Relaxed structures from a DFT study of the aqueous equilibrium [Ga(H2O)6]³⁺ + C2H2N3⁻ ⇌ [Ga(C2H3N3)(OH)(H2O)4]²⁺ + H2O; ligand, in any protonation state: 1,2,3-triazole

They can include metastable forms and fragments. Learned potentials proposed many of the starting structures.

A dissolved species (2 C, 1 Ga, 12 H, 3 N and 5 O atoms, charge +2, singlet), relaxed in B3LYP-D4 in a continuum of water:
23
pbc="F F F"
Ga 0.579 0.207 -0.567
C -1.447 -1.78 2.544
C -0.341 -1.632 1.731
N -0.608 -0.588 0.903
N -1.793 -0.089 1.151
N -2.292 -0.806 2.135
H -1.689 -2.472 3.346
H 0.591 -2.186 1.688
O 1.819 -1.164 -0.486
O 1.48 1.306 -2.074
O 1.53 1.416 0.803
O -0.784 1.747 -0.622
O -0.574 -0.677 -2.03
H 1.441 2.377 0.683
H 1.725 0.783 -2.858
H -0.992 -0.094 -2.687
H -1.617 1.525 -0.16
H 2.573 -0.993 -1.069
H -3.224 -0.588 2.497
H 2.479 1.235 0.913
H -1.025 2.069 -1.508
H -0.115 -1.374 -2.529
H 2.285 1.781 -1.804

A dissolved species (2 C, 1 Ga, 12 H, 3 N and 5 O atoms, charge +2, singlet), relaxed in B3LYP-D4 in a continuum of water:
23
pbc="F F F"
Ga -0.47 0.247 0.53
C 1.896 -0.284 -2.696
C 2.08 -1.519 -2.055
N 1.343 -1.509 -0.935
N 0.748 -0.323 -0.907
N 1.054 0.443 -1.947
H 2.316 0.096 -3.625
H 2.685 -2.377 -2.34
O 1.013 1.171 1.577
O -0.002 -1.481 1.458
O -1.717 0.856 1.979
O -0.801 1.913 -0.547
O -2.095 -0.593 -0.358
H 1.277 0.746 2.412
H 0.888 2.116 1.775
H -0.736 -2.05 1.752
H 0.542 -1.999 0.815
H -1.338 0.992 2.866
H -2.538 0.345 2.096
H -0.166 1.882 -1.305
H -0.689 2.772 -0.102
H -2.416 -1.425 0.032
H -2.875 -0.022 -0.473

A dissolved species (2 C, 1 Ga, 10 H, 3 N and 4 O atoms, charge +2, singlet), relaxed in B3LYP-D4 in a continuum of water:
20
pbc="F F F"
Ga -1.044 -0.328 -0.285
C 3.068 -0.063 0.156
C 1.969 -0.308 -0.638
N 0.878 -0.146 0.161
N 1.233 0.18 1.384
N 2.543 0.228 1.37
H 4.137 -0.073 -0.037
H 1.891 -0.579 -1.687
O -0.621 0.209 -2.204
O -1.879 1.444 -0.059
O -1.41 -0.667 1.706
O -1.928 -1.79 -0.887
H -0.878 -0.163 2.348
H -1.304 -0.012 -2.861
H -2.288 1.856 -0.842
H -2.253 -2.342 -0.16
H 3.045 0.467 2.229
H -0.337 1.122 -2.387
H -2.338 -0.609 1.997
H -2.483 1.576 0.695

A dissolved species with 12 outer waters (2 C, 1 Ga, 36 H, 3 N and 17 O atoms, charge +2, singlet), relaxed in B3LYP-D4 in a continuum of water:
59
pbc="F F F"
Ga 0.278 -0.3 0.783
C -1.294 -2.699 3.906
C -0.261 -2.003 3.309
N -0.766 -1.452 2.176
N -2.032 -1.765 2.041
N -2.348 -2.513 3.08
H -1.357 -3.289 4.816
H 0.774 -1.869 3.608
O 1.695 -1.571 0.715
O 1.091 0.93 -0.674
O 1.173 0.785 2.235
O -1.234 1.021 0.972
O -0.705 -1.273 -0.692
H 1.093 1.779 2.13
H 1.409 0.408 -1.466
H -0.106 -1.863 -1.206
H -1.137 1.965 0.681
H 2.55 -1.175 0.946
H -3.328 -2.879 3.177
H 2.152 0.602 2.26
H -2.146 0.719 0.693
H -1.272 -0.753 -1.337
H 1.895 1.443 -0.384
O -4.909 -3.481 3.355
H -5.557 -2.786 3.553
H -5.248 -3.912 2.555
O -3.571 -0.002 0.229
H -3.305 -0.069 -0.714
H -3.287 -0.839 0.648
O 4.403 0.985 -2.445
H 5.141 0.367 -2.324
H 3.621 0.419 -2.646
O -0.711 2.41 -2.214
H 0.012 1.935 -1.744
H -0.309 2.787 -3.011
O 2.027 -0.378 -2.814
H 1.885 -1.323 -2.551
H 1.52 -0.243 -3.629
O 3.775 0.299 1.881
H 4.457 0.496 2.541
H 3.848 0.999 1.187
O -2.299 0.128 -2.244
H -1.827 0.983 -2.372
H -2.513 -0.225 -3.14
O -2.976 -0.935 -4.685
H -3.059 -0.278 -5.395
H -2.333 -1.578 -5.024
O 3.469 2.066 -0.159
H 3.617 3.022 -0.112
H 3.908 1.749 -0.993
O 1.049 3.422 1.935
H 1.872 3.7 1.505
H 0.341 3.601 1.274
O 1.45 -2.69 -1.607
H 1.694 -2.38 -0.677
H 1.644 -3.637 -1.668
O -1.064 3.602 0.185
H -1.867 4.125 0.334
H -1.021 3.411 -0.782
